Relaxed surfaces of Sr2RhO4 (I4/mmm)

Miller indices refer to the conventional cell with roughly a = 3.9 Å, c = 12.6 Å. A slab's termination, or an adsorbate's site, needn't be the most stable one. Unless it was free, the lattice is the bulk crystal's, which may come from another functional.

A (001) slab (8 O, 2 Rh and 4 Sr atoms, net moment 2.1 μB), relaxed in RPBE:
14
Lattice="3.9641 0 0 0 3.9641 0 0 0 26.009" pbc="T T F"
O 0 0 7.703
Sr 1.982 1.982 7.953
Rh 0 0 9.768
O 1.982 0 9.755
O 0 1.982 9.755
Sr 1.982 1.982 11.666
O 0 0 11.874
O 1.982 1.982 14.135
Sr 0 0 14.343
Rh 1.982 1.982 16.241
O 1.982 0 16.254
O 0 1.982 16.254
Sr 0 0 18.056
O 1.982 1.982 18.306

A (001) slab with H added as an adsorbate (1 H, 16 O, 4 Rh and 8 Sr atoms, net moment 2.6 μB), relaxed in RPBE with the first 18 atoms held:
29
Lattice="3.9641 3.9641 0 -3.9641 3.9641 0 0 0 26.009" pbc="T T F"
O 0 0 6.453
O 0 3.964 6.453
Sr -1.982 1.982 6.703
Sr 1.982 1.982 6.703
Rh 0 0 8.518
O 0 1.982 8.505
O -1.982 3.964 8.505
Rh 0 3.964 8.518
O 1.982 3.964 8.505
O 0 5.946 8.505
Sr -1.982 1.982 10.416
Sr 1.982 1.982 10.416
O 0 0 10.624
O 0 3.964 10.624
O -1.982 1.982 12.885
O 1.982 1.982 12.885
Sr 0 0 13.093
Sr 0 3.964 13.093
Rh -1.982 2.009 14.842
Rh 1.982 1.986 15.023
O -0.022 2 15.209
O -1.982 3.956 15.246
O 1.982 4 15.17
O 0.022 5.964 15.209
Sr 0.039 3.98 16.906
Sr 3.925 3.98 16.906
O 1.982 2.017 17.125
O 1.982 5.833 17.844
H 1.982 5.9 18.814

A (001) slab (16 O, 4 Rh and 8 Sr atoms, net moment 3.8 μB), relaxed in RPBE with the first 18 atoms held:
28
Lattice="3.9641 3.9641 0 -3.9641 3.9641 0 0 0 26.009" pbc="T T F"
O 0 0 6.453
O 0 3.964 6.453
Sr -1.982 1.982 6.703
Sr 1.982 1.982 6.703
Rh 0 0 8.518
O 0 1.982 8.505
O -1.982 3.964 8.505
Rh 0 3.964 8.518
O 1.982 3.964 8.505
O 0 5.946 8.505
Sr -1.982 1.982 10.416
Sr 1.982 1.982 10.416
O 0 0 10.624
O 0 3.964 10.624
O -1.982 1.982 12.885
O 1.982 1.982 12.885
Sr 0 0 13.093
Sr 0 3.964 13.093
O 1.982 3.964 14.782
O 0 1.977 15.013
Rh 1.982 1.99 15
O 0 5.941 15.013
Rh 1.982 5.941 15.001
O -1.982 3.963 15.256
Sr 0.058 3.969 16.826
Sr 3.906 3.969 16.826
O 1.982 2.13 17.061
O 1.982 5.802 17.064

A (001) slab with OH added as an adsorbate (1 H, 17 O, 4 Rh and 8 Sr atoms, net moment 4.9 μB), relaxed in RPBE with the first 18 atoms held:
30
Lattice="3.9641 3.9641 0 -3.9641 3.9641 0 0 0 26.009" pbc="T T F"
O 0 0 6.453
O 0 3.964 6.453
Sr -1.982 1.982 6.703
Sr 1.982 1.982 6.703
Rh 0 0 8.518
O 0 1.982 8.505
O -1.982 3.964 8.505
Rh 0 3.964 8.518
O 1.982 3.964 8.505
O 0 5.946 8.505
Sr -1.982 1.982 10.416
Sr 1.982 1.982 10.416
O 0 0 10.624
O 0 3.964 10.624
O -1.982 1.982 12.885
O 1.982 1.982 12.885
Sr 0 0 13.093
Sr 0 3.964 13.093
O 0.003 6.36 14.846
O -1.524 3.915 15.03
O 1.538 3.915 15.008
Rh -1.934 5.901 14.997
Rh 1.95 5.896 14.999
O 0.005 1.515 15.127
O -1.751 5.921 16.921
O 1.73 5.9 16.923
Sr 0.019 3.678 17.06
Sr 0.014 7.883 17.066
O -0.013 1.804 18.75
H -0.574 1.816 19.539

A (001) slab with H added as an adsorbate (1 H, 16 O, 4 Rh and 8 Sr atoms, net moment 2.6 μB), relaxed in RPBE with the first 18 atoms held:
29
Lattice="3.9641 3.9641 0 -3.9641 3.9641 0 0 0 26.009" pbc="T T F"
O 0 0 6.453
O 0 3.964 6.453
Sr -1.982 1.982 6.703
Sr 1.982 1.982 6.703
Rh 0 0 8.518
O 0 1.982 8.505
O -1.982 3.964 8.505
Rh 0 3.964 8.518
O 1.982 3.964 8.505
O 0 5.946 8.505
Sr -1.982 1.982 10.416
Sr 1.982 1.982 10.416
O 0 0 10.624
O 0 3.964 10.624
O -1.982 1.982 12.885
O 1.982 1.982 12.885
Sr 0 0 13.093
Sr 0 3.964 13.093
Rh 1.98 5.946 14.851
Rh 1.98 1.98 15.024
O -0.02 1.585 15.103
O -1.585 3.945 15.095
O 1.588 3.983 15.112
O 0.018 6.341 15.102
Sr -0.009 3.974 16.93
Sr 3.938 3.96 16.929
O -1.979 5.937 17.119
O 1.968 5.918 17.798
H 1.974 5.94 18.77

A (001) slab (16 O, 4 Rh and 8 Sr atoms, net moment 3.7 μB), relaxed in RPBE with the first 18 atoms held:
28
Lattice="3.9641 3.9641 0 -3.9641 3.9641 0 0 0 26.009" pbc="T T F"
O 0 0 6.453
O 0 3.964 6.453
Sr -1.982 1.982 6.703
Sr 1.982 1.982 6.703
Rh 0 0 8.518
O 0 1.982 8.505
O -1.982 3.964 8.505
Rh 0 3.964 8.518
O 1.982 3.964 8.505
O 0 5.946 8.505
Sr -1.982 1.982 10.416
Sr 1.982 1.982 10.416
O 0 0 10.624
O 0 3.964 10.624
O -1.982 1.982 12.885
O 1.982 1.982 12.885
Sr 0 0 13.093
Sr 0 3.964 13.093
O 0.005 1.549 15.023
Rh -1.978 1.98 15.01
O -1.547 3.963 15.026
O 1.554 3.961 15.02
Rh -1.979 5.944 15.01
O 0.003 6.376 15.023
Sr -3.955 3.959 16.896
Sr 0.012 3.961 16.896
O -1.977 5.946 17.072
O 1.987 5.939 17.071

A (001) slab (8 O, 2 Rh and 4 Sr atoms, net moment 2.2 μB), relaxed in r2SCAN:
14
Lattice="3.8888 0 0 0 3.8888 0 0 0 25.8178" pbc="T T F"
O 0 0 7.702
Sr 1.944 1.944 7.936
Rh 0 0 9.732
O 1.944 0 9.721
O 0 1.944 9.721
Sr 1.944 1.944 11.59
O 0 0 11.797
O 1.944 1.944 14.021
Sr 0 0 14.228
O 1.944 0 16.097
O 0 1.944 16.097
Rh 1.944 1.944 16.086
Sr 0 0 17.882
O 1.944 1.944 18.116

A (100) slab (24 O, 6 Rh and 12 Sr atoms, net moment 10 μB), relaxed in r2SCAN:
42
Lattice="3.8888 0 0 0 12.643 0 0 0 25.1221" pbc="T T F"
O 1.944 6.322 7.444
Rh 0 0 7.618
O 1.944 0 7.612
O 0 1.917 7.76
Sr 0 4.461 7.821
Sr 0 8.182 7.821
O 0 10.726 7.76
O 1.944 4.245 9.441
Rh 1.944 6.322 9.444
O 1.944 8.398 9.441
O 0 6.322 9.542
Sr 1.944 1.758 9.643
Sr 1.944 10.885 9.643
O 0 0 9.724
O 1.944 6.322 11.468
O 1.944 0 11.643
O 0 2.052 11.644
Sr 0 4.509 11.577
Sr 0 8.135 11.577
O 0 10.591 11.644
Rh 0 0 11.677
Rh 1.944 6.322 13.445
Sr 1.944 1.813 13.545
O 1.944 4.269 13.478
O 0 6.322 13.479
O 1.944 8.374 13.478
Sr 1.944 10.83 13.545
O 0 0 13.654
O 1.944 6.322 15.398
Sr 0 4.564 15.479
Sr 0 8.079 15.479
O 1.944 0 15.58
Rh 0 0 15.678
O 0 2.076 15.681
O 0 10.567 15.681
Sr 1.944 1.861 17.301
Sr 1.944 10.782 17.301
O 1.944 4.405 17.362
O 1.944 8.239 17.362
O 0 6.322 17.51
Rh 1.944 6.322 17.504
O 0 0 17.678

A (312) slab (36 O, 9 Rh and 18 Sr atoms, net moment 11 μB), relaxed in r2SCAN with the first 25 atoms held:
63
Lattice="6.8937 0 0 2.5062 11.4882 0 0 0 26.304" pbc="T T F"
Sr 6.387 3.756 11.321
O 4.384 9.573 11.361
O 5.248 1.346 11.574
O 3.055 7.09 11.574
O 1.725 4.608 11.786
Sr 6.616 10.425 11.826
Rh 3.603 5.325 12.177
Sr 0.59 0.225 12.528
O 5.481 6.042 12.568
O 4.152 3.56 12.781
O 8.851 9.304 12.781
O 2.822 1.078 12.993
Sr 7.713 6.895 13.033
Rh 4.7 1.795 13.384
Sr 4.193 8.183 13.736
O 6.578 2.512 13.775
O 5.248 0.03 13.988
O 3.055 5.774 13.988
Sr 1.916 3.365 14.24
O 6.425 9.036 14.2
Rh 8.303 9.753 14.592
Sr 5.29 4.653 14.943
O 3.287 10.47 14.983
O 4.152 2.244 15.195
O 1.958 7.988 15.195
Sr 7.455 2.865 7.946
O 4.21 6.065 7.889
O 6.594 0.327 7.96
O 2.728 3.746 8.335
Rh 4.624 4.401 8.441
Sr 7.92 9.71 8.404
O 6.616 4.988 8.916
O 5.208 2.608 9.011
O 3.141 8.527 9.051
Sr 4.181 10.898 9.18
Sr 1.962 5.941 9.39
O 6.491 11.459 9.401
Rh 5.817 0.88 9.688
O 0.801 1.662 10.119
Sr 5.264 7.134 10.073
O 4.231 4.852 10.421
O 7.529 8.135 10.369
O 8.925 10.654 10.477
Sr 3.085 2.503 10.578
Rh 2.557 8.831 10.895
Sr 5.492 11.392 15.346
O 7.528 5.454 15.455
Rh 2.539 6.221 15.865
Sr 6.453 1.215 16.057
O 4.384 7.023 16.11
O 3.099 4.435 16.4
Sr 6.633 7.767 16.471
O 8.01 10.408 16.513
O 1.786 2.084 16.67
Rh 3.728 2.7 17.143
O 5.59 3.316 17.282
Sr 3.08 8.958 17.329
O 5.433 9.786 17.482
Sr 7.806 4.233 17.633
O 1.833 6.702 17.578
Rh 6.889 10.742 18.137
O 4.038 1.077 18.173
O 8.193 9.913 19.022

A (321) slab (40 O, 10 Rh and 20 Sr atoms, net moment 14 μB), relaxed in r2SCAN with the first 28 atoms held:
70
Lattice="6.8937 0 0 1.4094 12.9043 0 0 0 26.6839" pbc="T T F"
Sr 6.616 11.601 11.305
O 4.152 5.866 11.461
Sr 1.687 0.131 11.618
O 3.919 1.079 11.825
Rh 5.797 1.878 11.999
O 3.055 8.33 11.999
O 0.781 2.676 12.173
Sr 3.013 3.625 12.38
O 1.958 10.793 12.536
Sr 6.387 5.058 12.692
O 1.725 6.007 12.899
O 6.345 0.353 13.073
Rh 3.603 6.805 13.073
O 5.481 7.603 13.247
Sr 7.713 8.552 13.454
O 5.248 2.817 13.611
Sr 4.193 9.986 13.767
O 6.425 10.934 13.974
O 4.152 5.28 14.148
Rh 1.409 11.732 14.148
O 3.287 12.531 14.322
Sr 4.11 0.575 14.529
O 3.055 7.744 14.685
Sr 0.59 2.009 14.842
O 2.822 2.957 15.049
Rh 4.7 3.755 15.223
O 1.958 10.208 15.223
O 6.578 4.554 15.397
O 6.185 1.612 7.95
Sr 4.092 11.266 8.634
O 4.25 6.315 8.718
Rh 6.682 0.09 8.835
O 1.792 0.65 8.904
O 6.226 12.328 8.916
Sr 3.961 1.74 9.209
O 3.155 8.916 9.347
Sr 0.643 3.17 9.533
O 2.883 4.036 9.72
Rh 4.735 4.927 9.731
O 1.828 11.316 9.707
O 6.64 5.593 10.072
Sr 1.977 6.662 10.184
O 6.693 0.991 10.514
Sr 5.287 8.008 10.559
O 5.281 3.318 10.79
O 7.53 8.961 10.85
Rh 2.442 9.812 10.824
O 4.325 10.703 11.018
Sr 1.901 5.495 15.479
Sr 5.322 7.038 15.806
O 7.819 12.582 15.901
O 5.302 2.157 16.095
O 7.548 7.872 16.173
Rh 2.532 8.755 16.398
O 4.378 9.58 16.351
Sr 6.601 10.488 16.543
Sr 3.143 11.778 16.925
O 4.164 4.33 17.035
O 5.385 12.788 17.142
Rh 5.834 0.728 17.472
O 0.829 1.478 17.476
Sr 3.078 2.203 17.619
O 3.142 7.536 17.771
Sr 6.558 3.865 17.872
O 1.745 9.777 17.861
O 1.772 5.151 18.035
Rh 3.701 5.816 18.07
O 5.62 6.207 18.254
Sr 7.672 7.37 18.542
O 5.276 1.77 18.859

A (110) slab (16 O, 4 Rh and 8 Sr atoms, net moment 8 μB), relaxed in r2SCAN with the first 12 atoms held:
28
Lattice="5.4996 0 0 -2.7498 6.3215 0 0 0 26.3992" pbc="T T F"
Rh 2.75 0 11.825
Sr 0 1.839 11.825
O 2.75 2.048 11.825
O 0 4.273 11.825
Sr 2.75 4.482 11.825
O 1.375 0 13.2
O 4.125 0 13.2
Rh 0 0 14.575
Sr 2.75 1.839 14.575
O 0 2.048 14.575
O 2.75 4.273 14.575
Sr 0 4.482 14.575
O 4.052 0 7.873
Rh 5.49 0 8.988
Sr 2.863 1.885 9.167
O 0.095 2.031 9.156
O 2.845 4.291 9.156
Sr 0.113 4.436 9.167
O 1.525 0 10.258
O 4.241 0 10.624
O 1.491 0 15.775
O 4.275 0 16.141
Sr 0.113 1.885 17.232
O 2.845 2.031 17.243
O 0.095 4.291 17.243
Sr 2.863 4.436 17.232
Rh 2.74 0 17.411
O 1.302 0 18.527

A (312) slab (36 O, 9 Rh and 18 Sr atoms, net moment 9 μB), relaxed in r2SCAN with the first 23 atoms held:
63
Lattice="6.8937 0 0 2.5062 11.4882 0 0 0 25.9129" pbc="T T F"
Sr 1.916 5.997 10.97
Rh 5.797 0.897 11.321
O 0.781 1.615 11.712
Sr 5.29 7.286 11.673
O 4.152 4.876 11.925
O 8.851 10.621 11.925
O 7.522 8.138 12.137
Sr 3.013 2.467 12.177
Rh 2.506 8.855 12.528
Sr 6.387 3.756 12.88
O 4.384 9.573 12.92
O 5.248 1.346 13.132
O 3.055 7.09 13.132
O 1.725 4.608 13.345
Sr 6.616 10.425 13.384
Rh 3.603 5.325 13.736
Sr 0.59 0.225 14.087
O 5.481 6.042 14.127
O 4.152 3.56 14.339
O 8.851 9.304 14.339
O 2.822 1.078 14.552
Sr 7.713 6.895 14.592
Rh 4.7 1.795 14.943
O 2.858 9.483 7.911
Rh 2.968 11.276 8.136
O 1.794 1.063 8.202
O 5.397 3.923 8.318
Sr 6.301 6.442 8.308
Sr 4.014 1.84 8.685
O 8.411 7.331 8.865
Rh 3.422 7.978 8.912
O 5.427 8.592 9.202
O 6.042 0.518 9.298
O 4.094 6.177 9.436
Sr 7.439 2.921 9.451
O 2.806 3.641 9.828
Sr 7.599 9.458 9.863
Rh 4.667 4.443 10.041
O 6.552 5.205 10.453
Sr 4.269 10.811 10.701
O 5.262 2.715 10.791
O 3.328 8.557 10.754
O 3.915 0.198 10.954
O 6.574 2.498 15.297
Sr 4.177 8.242 15.271
O 7.704 11.465 15.434
O 2.712 5.635 15.466
O 6.471 8.955 15.766
Sr 1.947 3.264 16.069
Rh 8.315 9.747 16.234
O 3.234 10.504 16.413
Sr 5.374 4.644 16.456
O 4.305 2.202 16.736
O 2.024 8.004 16.884
Sr 5.487 11.41 16.905
O 7.565 5.65 17.083
Rh 2.678 6.201 17.285
O 4.551 6.874 17.321
Sr 6.388 0.943 17.57
O 1.613 1.61 17.753
Sr 6.657 7.754 17.935
O 7.58 10.226 17.92
O 3.209 4.644 17.981

A (310) slab (36 O, 9 Rh and 18 Sr atoms, net moment 11 μB), relaxed in r2SCAN with the first 28 atoms held:
63
Lattice="8.8187 0 0 0.2443 8.8153 0 0 0 25.8529" pbc="T T F"
Sr 2.176 0.401 10.774
O 3.921 2.098 10.774
Rh 5.389 3.526 10.774
O 6.857 4.954 10.774
Sr 8.602 6.651 10.774
O 6.675 2.204 11.389
O 2.388 6.611 11.389
Rh 7.961 0.882 12.004
O 0.611 2.31 12.004
Sr 2.356 4.007 12.004
Sr 4.993 6.572 12.004
O 6.737 8.269 12.004
O 4.96 3.967 12.619
O 0.673 8.375 12.619
Sr 4.928 1.362 13.234
Sr 7.565 3.927 13.234
O 0.491 5.624 13.234
Rh 1.959 7.052 13.234
O 3.427 8.48 13.234
O 7.533 1.322 13.849
O 3.245 5.73 13.849
Sr 1.318 1.282 14.464
O 3.063 2.98 14.464
Rh 4.531 4.408 14.464
O 6 5.836 14.464
Sr 7.744 7.533 14.464
O 5.818 3.085 15.079
O 1.53 7.493 15.079
O 7.605 1.248 7.704
O 3.4 5.571 7.836
Rh 8.812 0.006 8.265
O 1.35 1.42 8.49
Sr 3.092 3.194 8.545
Sr 5.785 5.812 8.545
O 7.606 7.505 8.49
O 5.723 3.183 8.91
O 1.535 7.488 8.893
Sr 5.823 0.527 9.533
Sr 8.374 3.009 9.533
Rh 2.81 6.178 9.481
O 1.398 4.673 9.643
O 4.353 7.548 9.643
O 8.423 0.407 10.243
O 4.072 4.88 10.323
Sr 1.437 4.956 15.591
Sr 4.069 7.516 15.591
O 5.593 0.35 15.746
O 8.558 3.234 15.746
Rh 7.086 1.781 15.768
O 8.377 0.454 16.364
O 4.255 4.691 16.404
Sr 4.033 2.273 16.807
Sr 6.679 4.847 16.807
O 2.208 0.662 16.955
O 8.34 6.626 16.955
Rh 1.079 7.957 17.159
O 6.658 2.222 17.656
Sr 0.541 2.288 17.853
O 2.234 3.966 17.857
Rh 3.378 5.593 17.879
O 5.036 6.692 17.857
Sr 6.76 8.337 17.853
O 2.116 6.891 18.253

A (211) slab (24 O, 6 Rh and 12 Sr atoms, net moment 6 μB), relaxed in r2SCAN with the first 16 atoms held:
42
Lattice="6.8937 0 0 -3.2906 8.049 0 0 0 25.4868" pbc="T T F"
Sr 1.916 6.42 10.895
O 5.248 3.085 11.146
Sr -1.604 7.799 11.396
O 3.919 0.663 11.728
Rh 5.797 1.43 12.007
O 4.152 5.455 12.007
O 0.781 2.198 12.286
Sr 3.013 3.111 12.618
O 3.055 7.825 12.869
Sr -0.507 4.49 13.119
O 1.725 5.402 13.451
O 5.248 2.146 13.73
Rh 3.603 6.17 13.73
O -1.412 6.938 14.009
Sr 0.82 7.85 14.341
O 4.152 4.516 14.592
O -0.606 1.564 7.733
Sr -0.579 6.491 8.218
Rh 6.729 0.063 8.609
O -1.565 4.079 8.577
O 1.561 7.466 8.633
O 1.842 0.649 8.77
Sr 4.04 1.775 9.13
O 4.067 6.389 9.348
Sr 0.568 3.056 9.661
O 2.822 3.898 10.091
Rh 4.65 4.719 10.196
O -0.214 0.838 10.357
O -0.355 5.553 10.503
Sr 0.635 1.251 14.724
O 2.848 2.099 15.279
Rh 4.744 2.962 15.623
O 3.025 6.643 15.587
O -0.316 3.792 15.663
Sr 1.933 4.512 15.917
Sr -1.523 5.922 16.457
O 0.672 7.214 16.792
O 5.325 1.611 16.859
Rh 2.597 7.922 16.898
O 0.909 0.2 17.12
O 3.931 3.813 17.2
Sr 2.96 1.301 17.553

A (101) slab (24 O, 6 Rh and 12 Sr atoms, net moment 8 μB), relaxed in r2SCAN with the first 16 atoms held:
42
Lattice="6.8937 0 0 2.1937 7.4619 0 0 0 26.5509" pbc="T T F"
Sr 4.11 2.845 11.417
Sr 5.207 6.576 11.417
O 5.248 0.484 11.958
O 6.345 4.215 11.958
Sr 0.59 1.853 12.498
Sr 1.687 5.584 12.498
O 2.822 1.197 13.214
O 3.919 4.928 13.214
Rh 4.7 0.645 13.816
O 5.248 2.51 13.816
Rh 5.797 4.376 13.816
O 6.345 6.241 13.816
O 6.578 0.093 14.418
O 7.675 3.824 14.418
Sr 3.013 3.168 15.134
Sr 4.11 6.898 15.134
Sr 6.512 6.201 7.958
O 7.673 4.008 8.181
O 8.675 7.381 8.186
Sr 1.483 1.58 8.906
Sr 2.758 5.246 9.063
O 3.788 0.649 9.416
O 5.07 4.821 9.452
Rh 5.779 0.333 10.008
O 6.168 2.234 9.97
Rh 6.88 4.03 9.996
O 7.555 5.874 10.225
O 1.856 3.391 10.659
O 2.97 7.331 10.683
O 4.058 0.932 15.618
O 4.936 4.51 15.604
Sr 7.519 5.979 16.228
Sr 6.379 2.175 16.266
O 2.799 5.095 17.015
O 1.859 1.727 17.137
Rh 4.776 4.706 17.512
O 5.15 6.586 17.469
Rh 3.615 1.004 17.688
O 6.66 4.199 17.801
O 5.314 0.442 18.004
O 4.178 2.927 18.065
Sr 1.865 3.65 18.615

A (310) slab (36 O, 9 Rh and 18 Sr atoms, net moment 9 μB), relaxed in r2SCAN with the first 23 atoms held:
63
Lattice="8.8187 0 0 0.2443 8.8153 0 0 0 26.4678" pbc="T T F"
O 8.39 0.441 11.389
O 4.103 4.848 11.389
Sr 2.176 0.401 12.004
O 3.921 2.098 12.004
Rh 5.389 3.526 12.004
O 6.857 4.954 12.004
Sr 8.602 6.651 12.004
O 6.675 2.204 12.619
O 2.388 6.611 12.619
Rh 7.961 0.882 13.234
O 0.611 2.31 13.234
Sr 2.356 4.007 13.234
Sr 4.993 6.572 13.234
O 6.737 8.269 13.234
O 4.96 3.967 13.849
O 0.673 8.375 13.849
Sr 4.928 1.362 14.464
Sr 7.565 3.927 14.464
O 0.491 5.624 14.464
Rh 1.959 7.052 14.464
O 3.427 8.48 14.464
O 7.533 1.322 15.079
O 3.245 5.73 15.079
O 0.83 8.213 7.771
O 4.777 1.492 8.182
Rh 6.32 2.569 8.226
O 7.439 4.081 8.182
Sr 0.54 5.847 8.491
Sr 3.204 8.438 8.491
O 3.243 5.732 8.784
O 7.493 1.363 9.173
Rh 0.269 8.79 9.459
O 1.547 1.357 9.621
O 7.664 7.306 9.621
Sr 3.181 3.157 9.66
Sr 5.819 5.723 9.66
O 5.648 3.26 10.052
O 1.533 7.49 10.242
O 1.342 4.713 10.653
Rh 2.842 6.145 10.67
O 4.314 7.604 10.653
Sr 5.846 0.473 10.816
Sr 8.428 2.985 10.816
Sr 1.222 1.37 15.695
Sr 7.659 7.631 15.695
O 3.042 2.989 15.757
Rh 4.529 4.41 15.769
O 5.991 5.857 15.757
O 1.267 7.764 16.185
O 5.835 3.067 16.321
Sr 1.468 4.961 16.888
Sr 4.063 7.486 16.888
O 5.565 0.431 16.956
O 8.478 3.264 16.956
Rh 7.132 1.734 17.105
O 4.17 4.78 17.629
O 2.319 0.519 17.914
O 8.314 0.518 17.893
Sr 3.984 2.151 17.869
Sr 6.803 4.893 17.869
O 8.48 6.512 17.914
Rh 1.08 7.956 18.071
O 2.288 6.714 18.57

A (213) slab (28 O, 7 Rh and 14 Sr atoms, net moment 9 μB), relaxed in r2SCAN with the first 18 atoms held:
49
Lattice="6.8937 0 0 1.0969 8.6262 0 0 0 26.6309" pbc="T T F"
Sr 6.387 6.2 11.594
Rh 3.603 0.418 11.697
O 4.152 4.732 11.697
Sr 1.916 3.263 11.799
O 5.481 0.18 12.478
O 1.725 5.917 12.523
O 4.152 7.361 12.5
Sr 5.29 2.834 13.202
O 3.055 1.365 13.304
Rh 3.603 5.678 13.304
Sr 1.916 8.522 13.406
O 0.628 2.55 14.131
O 3.055 3.994 14.108
O 5.481 5.439 14.085
Sr 5.29 8.093 14.81
Rh 2.506 2.311 14.912
O 3.055 6.624 14.912
Sr 0.82 5.155 15.014
O 5.666 8.393 7.188
Rh 6.006 7.196 8.435
O 5.487 2.702 8.526
Sr 3.348 1.58 8.626
Sr 7.365 4.357 8.622
O 5.131 5.594 9.212
O 2.733 3.881 9.322
O 7.666 6.812 9.364
O 5.028 8.183 9.907
Rh 4.748 3.801 9.998
Sr 6.356 0.946 10.179
Sr 3.038 6.562 10.288
O 6.629 3.666 10.828
O 1.709 0.714 10.9
O 4.317 2.099 10.94
O 1.834 0.654 15.661
O 4.341 2.073 15.793
O 7.492 7.726 15.773
O 1.76 3.288 16.384
Sr 6.616 1.855 16.564
Sr 4.148 4.768 16.554
Rh 2.496 7.587 16.59
O 4.452 7.54 17.262
O 6.495 4.682 17.367
O 2.02 5.909 17.45
Sr 2.742 1.342 18.018
Sr 6.71 7.032 18.015
O 1.796 8.601 18.045
Rh 1.348 4.188 18.232
O 3.091 3.748 18.709
O 0.641 2.64 18.875
